Relaxed structures: FeCoAl12

One point defect at a time was put into FeCoAl12: Co-on-Al antisite (next to 10 Al and 1 Fe); Al vacancy (next to 10 Al and 1 Co); Al vacancy (next to 9 Al and 2 Co). The perfect cell has 28 atoms. Its lattice was held, and the atoms relaxed.

FeCoAl12 (Amm2), relaxed in r2SCAN (VASP):
{"group": "Amm2", "cell": {"a": 8.641, "b": 7.38, "c": 6.409}, "sites": [["Al", "4c", 0.152, 0, 0.3169], ["Al", "4c", 0.3478, 0, 0.613], ["Al", "4d", 0, 0.1807, 0.6724], ["Al", "4e", 0.5, 0.1815, 0.2593], ["Al", "8f", 0.25, 0.1779, 0.9664], ["Co", "2b", 0.5, 0, 0.9287], ["Fe", "2a", 0, 0, 0.0036]]}

FeCoAl12 (Amm2), relaxed in PBEsol (VASP):
{"group": "Amm2", "cell": {"a": 8.662, "b": 7.396, "c": 6.442}, "sites": [["Al", "4c", 0.1521, 0, 0.3169], ["Al", "4c", 0.3479, 0, 0.613], ["Al", "4d", 0, 0.1805, 0.6733], ["Al", "4e", 0.5, 0.1812, 0.2583], ["Al", "8f", 0.25, 0.1779, 0.9664], ["Co", "2b", 0.5, 0, 0.9284], ["Fe", "2a", 0, 0, 0.0039]]}

A neutral Co-on-Al antisite (next to 10 Al and 1 Fe) in FeCoAl12 (Amm2), 28-atom cell, relaxed in r2SCAN (VASP):
28
Lattice="0 0 6.4088 0 -7.3796 0 8.6412 0 0" pbc="T T T"
Fe 8.59 0 0.083
Al 6.493 -6.082 0.346
Al 6.493 -1.298 0.346
Co 4.293 0 0.502
Al 7.523 -3.69 1.082
Al 1.481 -3.69 1.289
Al 4.183 -5.061 1.578
Al 4.183 -2.318 1.578
Al 0.139 -6.067 2.176
Al 0.139 -1.313 2.176
Al 2.776 0 2.403
Al 5.48 0 2.595
Fe 8.63 -3.69 3.169
Al 6.474 -4.993 3.292
Al 6.474 -2.387 3.292
Al 2.13 -5.05 3.613
Al 2.13 -2.33 3.613
Co 4.338 -3.69 3.686
Co 1.187 0 4.126
Al 7.406 0 4.384
Al 4.419 -6.033 4.804
Al 4.419 -1.347 4.804
Al 8.575 -5.106 5.203
Al 8.575 -2.273 5.203
Al 3.117 -3.69 5.745
Al 5.744 -3.69 5.659
Al 2.113 -6.114 6.353
Al 2.113 -1.266 6.353

A neutral Co-on-Al antisite (next to 10 Al and 1 Fe) in FeCoAl12 (Amm2), 28-atom cell, relaxed in PBEsol (VASP):
28
Lattice="0 0 6.4416 0 -7.3961 0 8.6617 0 0" pbc="T T T"
Fe 8.613 0 0.074
Al 6.507 -6.096 0.342
Al 6.507 -1.3 0.342
Co 4.3 0 0.513
Al 7.529 -3.698 1.089
Al 1.476 -3.698 1.293
Al 4.197 -5.068 1.595
Al 4.197 -2.328 1.595
Al 0.139 -6.085 2.178
Al 0.139 -1.312 2.178
Al 2.803 0 2.433
Al 5.509 0 2.608
Fe 8.65 -3.698 3.183
Al 6.492 -5.002 3.315
Al 6.492 -2.394 3.315
Al 2.134 -5.062 3.631
Al 2.134 -2.334 3.631
Co 4.348 -3.698 3.712
Co 1.185 0 4.13
Al 7.433 0 4.403
Al 4.429 -6.051 4.831
Al 4.429 -1.345 4.831
Al 8.599 -5.115 5.228
Al 8.599 -2.281 5.228
Al 5.742 -3.698 5.697
Al 3.112 -3.698 5.775
Al 2.116 -6.131 6.381
Al 2.116 -1.265 6.381

A neutral Al vacancy (next to 10 Al and 1 Co) in FeCoAl12 (Amm2), 28-atom cell, relaxed in r2SCAN (VASP):
27
Lattice="0 0 6.4088 0 -7.3796 0 8.6412 0 0" pbc="T T T"
Al 6.494 -6.086 0.175
Al 6.494 -1.294 0.175
Al 2.195 -6.099 0.388
Al 2.195 -1.281 0.388
Co 4.359 0 0.418
Al 1.243 -3.69 1.152
Al 7.278 -3.69 1.192
Al 4.349 -5.055 1.552
Al 4.349 -2.324 1.552
Al 8.61 -6.037 2.089
Al 8.61 -1.343 2.089
Al 5.375 0 2.583
Fe 8.616 -3.69 3.198
Al 2.184 -5.026 3.287
Al 2.184 -2.353 3.287
Al 6.478 -5.007 3.483
Al 6.478 -2.372 3.483
Co 4.315 -3.69 3.653
Al 1.534 0 4.307
Al 7.454 0 4.293
Al 4.249 -6.034 4.772
Al 4.249 -1.346 4.772
Al 0.107 -5.058 5.287
Al 0.107 -2.322 5.287
Al 2.879 -3.69 5.605
Al 5.538 -3.69 5.72
Fe 0.047 0 6.373

A neutral Al vacancy (next to 10 Al and 1 Co) in FeCoAl12 (Amm2), 28-atom cell, relaxed in PBEsol (VASP):
27
Lattice="0 0 6.4416 0 -7.3961 0 8.6617 0 0" pbc="T T T"
Al 6.511 -6.101 0.179
Al 6.511 -1.295 0.179
Al 2.202 -6.115 0.399
Al 2.202 -1.281 0.399
Co 4.372 0 0.422
Al 1.247 -3.698 1.155
Al 7.299 -3.698 1.198
Al 4.36 -5.065 1.568
Al 4.36 -2.332 1.568
Al 8.628 -6.056 2.095
Al 8.628 -1.341 2.095
Al 5.364 0 2.604
Fe 8.639 -3.698 3.212
Al 2.193 -5.04 3.298
Al 2.193 -2.356 3.298
Al 6.493 -5.018 3.499
Al 6.493 -2.378 3.499
Co 4.326 -3.698 3.678
Al 1.541 0 4.317
Al 7.464 0 4.311
Al 4.257 -6.05 4.803
Al 4.257 -1.347 4.803
Al 0.108 -5.068 5.307
Al 0.108 -2.328 5.307
Al 2.891 -3.698 5.635
Al 5.558 -3.698 5.75
Fe 0.047 0 6.397

A neutral Al vacancy (next to 9 Al and 2 Co) in FeCoAl12 (Amm2), 28-atom cell, relaxed in r2SCAN (VASP):
27
Lattice="0 0 6.4088 0 -7.3796 0 8.6412 0 0" pbc="T T T"
Al 2.25 -6.087 0.108
Al 6.391 -6.087 0.108
Al 2.162 -1.304 0.23
Al 6.48 -1.304 0.23
Co 4.321 -0.065 0.555
Al 1.331 -3.744 1.176
Al 7.31 -3.744 1.176
Al 4.321 -5.041 1.595
Al 4.321 -2.337 1.559
Al 0 -6.032 2.071
Al 0 -1.364 2.067
Al 3.011 -7.375 2.503
Al 5.63 -7.375 2.503
Fe 0 -3.712 3.161
Al 2.159 -2.395 3.419
Al 6.482 -2.395 3.419
Al 2.239 -5.019 3.52
Al 6.403 -5.019 3.52
Co 4.321 -3.559 3.631
Al 1.3 -0.027 4.358
Al 7.341 -0.027 4.358
Al 4.321 -1.115 4.733
Al 0 -5.049 5.278
Al 0 -2.37 5.286
Al 3.041 -3.667 5.674
Al 5.6 -3.667 5.674
Fe 0 -0.014 6.376

A neutral Al vacancy (next to 9 Al and 2 Co) in FeCoAl12 (Amm2), 28-atom cell, relaxed in PBEsol (VASP):
27
Lattice="0 0 6.4416 0 -7.3961 0 8.6617 0 0" pbc="T T T"
Al 2.277 -6.101 0.078
Al 6.384 -6.101 0.078
Al 2.161 -1.307 0.243
Al 6.5 -1.307 0.243
Co 4.331 -0.065 0.566
Al 1.338 -3.767 1.183
Al 7.324 -3.767 1.183
Al 4.331 -5.049 1.617
Al 4.331 -2.339 1.574
Al 0 -6.056 2.077
Al 0 -1.373 2.07
Al 3.016 -7.381 2.517
Al 5.645 -7.381 2.517
Fe 0 -3.729 3.174
Al 2.167 -2.402 3.431
Al 6.495 -2.402 3.431
Al 2.253 -5.035 3.557
Al 6.409 -5.035 3.557
Co 4.331 -3.558 3.651
Al 1.302 -0.039 4.379
Al 7.359 -0.039 4.379
Al 4.331 -1.069 4.762
Al 0 -5.067 5.299
Al 0 -2.387 5.31
Al 3.051 -3.66 5.706
Al 5.61 -3.66 5.706
Fe 0 -0.019 6.404
